Relaxed structures from a DFT study of SiH2Cl2 adsorbed on Rh(211)

They can include metastable forms and reference structures, such as a clean host or a free molecule. Learned potentials proposed many of the starting structures, and made any amorphous part.

A slab (Cl2H2Rh72Si), relaxed in rev-vdW-DF2 with the first 36 atoms held:
77
Lattice="10.4379 0 0 -2.0876 10.227 0 0 0 25" pbc="T T F"
Rh 9.394 0.852 6
Rh 7.307 2.557 6
Rh 5.219 4.261 6
Rh 3.131 5.966 6
Rh 1.044 7.67 6
Rh -1.044 9.375 6
Rh 3.479 0 6.778
Rh 1.392 1.704 6.778
Rh -0.696 3.409 6.778
Rh 7.654 5.114 6.778
Rh 5.567 6.818 6.778
Rh 3.479 8.523 6.778
Rh 5.915 0.852 7.556
Rh 3.827 2.557 7.556
Rh 1.74 4.261 7.556
Rh -0.348 5.966 7.556
Rh 8.002 7.67 7.556
Rh 5.915 9.375 7.556
Rh 0 0 8.334
Rh 8.35 1.704 8.334
Rh 6.263 3.409 8.334
Rh 4.175 5.114 8.334
Rh 2.088 6.818 8.334
Rh 0 8.523 8.334
Rh 2.436 0.852 9.112
Rh 0.348 2.557 9.112
Rh 8.698 4.261 9.112
Rh 6.611 5.966 9.112
Rh 4.523 7.67 9.112
Rh 2.436 9.375 9.112
Rh 6.959 0 9.89
Rh 4.871 1.704 9.89
Rh 2.783 3.409 9.89
Rh 0.696 5.114 9.89
Rh -1.392 6.818 9.89
Rh 6.959 8.523 9.89
Rh 9.384 0.836 10.653
Rh 7.292 2.539 10.654
Rh 5.205 4.248 10.653
Rh 3.119 5.954 10.655
Rh 1.033 7.657 10.658
Rh -1.053 9.36 10.655
Rh 1.375 1.68 11.395
Rh 9.722 3.386 11.395
Rh 7.636 5.09 11.395
Rh 5.546 6.797 11.395
Rh 3.459 8.502 11.399
Rh 1.375 10.203 11.399
Rh 5.909 0.845 12.217
Rh 3.833 2.549 12.186
Rh 1.741 4.258 12.175
Rh -0.348 5.965 12.174
Rh 7.999 7.671 12.175
Rh 5.906 9.379 12.186
Rh -0.001 0.001 13.039
Rh 8.356 1.709 13.022
Rh 6.266 3.416 13.022
Rh 4.176 5.113 13.039
Rh 2.087 6.818 13.046
Rh 0 8.522 13.046
Rh 2.419 0.843 13.694
Rh 0.334 2.548 13.692
Rh 8.69 4.251 13.699
Rh 6.605 5.951 13.692
Rh 4.517 7.653 13.694
Rh 2.428 9.365 13.698
Rh 4.848 1.698 14.448
Rh 2.723 3.376 14.404
Rh 0.657 5.071 14.413
Rh 9.012 6.771 14.413
Rh 6.938 8.457 14.404
Rh 4.87 10.203 14.448
H 7.742 3.098 15.917
Cl 7.63 0.293 16.853
Cl 5.02 2.414 16.855
Si 7.104 2.313 17.01
H 7.428 2.71 18.404

A slab (Cl2H2Rh72Si), relaxed in rev-vdW-DF2 with the first 36 atoms held:
77
Lattice="10.4379 0 0 -2.0876 10.227 0 0 0 25" pbc="T T F"
Rh 9.394 0.852 6
Rh 7.307 2.557 6
Rh 5.219 4.261 6
Rh 3.131 5.966 6
Rh 1.044 7.67 6
Rh -1.044 9.375 6
Rh 3.479 0 6.778
Rh 1.392 1.704 6.778
Rh -0.696 3.409 6.778
Rh 7.654 5.114 6.778
Rh 5.567 6.818 6.778
Rh 3.479 8.523 6.778
Rh 5.915 0.852 7.556
Rh 3.827 2.557 7.556
Rh 1.74 4.261 7.556
Rh -0.348 5.966 7.556
Rh 8.002 7.67 7.556
Rh 5.915 9.375 7.556
Rh 0 0 8.334
Rh 8.35 1.704 8.334
Rh 6.263 3.409 8.334
Rh 4.175 5.114 8.334
Rh 2.088 6.818 8.334
Rh 0 8.523 8.334
Rh 2.436 0.852 9.112
Rh 0.348 2.557 9.112
Rh 8.698 4.261 9.112
Rh 6.611 5.966 9.112
Rh 4.523 7.67 9.112
Rh 2.436 9.375 9.112
Rh 6.959 0 9.89
Rh 4.871 1.704 9.89
Rh 2.783 3.409 9.89
Rh 0.696 5.114 9.89
Rh -1.392 6.818 9.89
Rh 6.959 8.523 9.89
Rh 9.384 0.84 10.658
Rh 7.297 2.543 10.655
Rh 5.207 4.245 10.656
Rh 3.116 5.947 10.661
Rh 1.031 7.655 10.656
Rh -1.055 9.363 10.655
Rh 1.37 1.685 11.398
Rh 9.727 3.384 11.398
Rh 7.637 5.09 11.392
Rh 5.548 6.796 11.391
Rh 3.461 8.499 11.391
Rh 1.372 10.205 11.392
Rh 5.911 0.853 12.173
Rh 3.817 2.56 12.184
Rh 1.737 4.258 12.228
Rh -0.343 5.956 12.184
Rh 8.004 7.667 12.174
Rh 5.914 9.374 12.173
Rh 8.347 1.702 13.045
Rh 6.259 3.412 13.039
Rh 4.178 5.12 13.032
Rh 2.093 6.822 13.032
Rh 0.003 8.52 13.039
Rh 8.348 10.223 13.045
Rh 2.434 0.828 13.685
Rh 0.332 2.537 13.705
Rh 8.675 4.255 13.685
Rh 6.595 5.957 13.69
Rh 4.517 7.663 13.692
Rh 2.43 9.358 13.69
Rh 4.856 1.639 14.401
Rh 2.778 3.355 14.449
Rh 0.644 5.097 14.449
Rh 8.985 6.791 14.401
Rh 6.919 8.479 14.411
Rh 4.837 10.18 14.411
H 0.071 2.212 16.296
Cl 2.844 2.971 16.944
Cl 0.248 5.081 16.944
Si 0.786 3.091 17.259
H 0.568 2.824 18.704
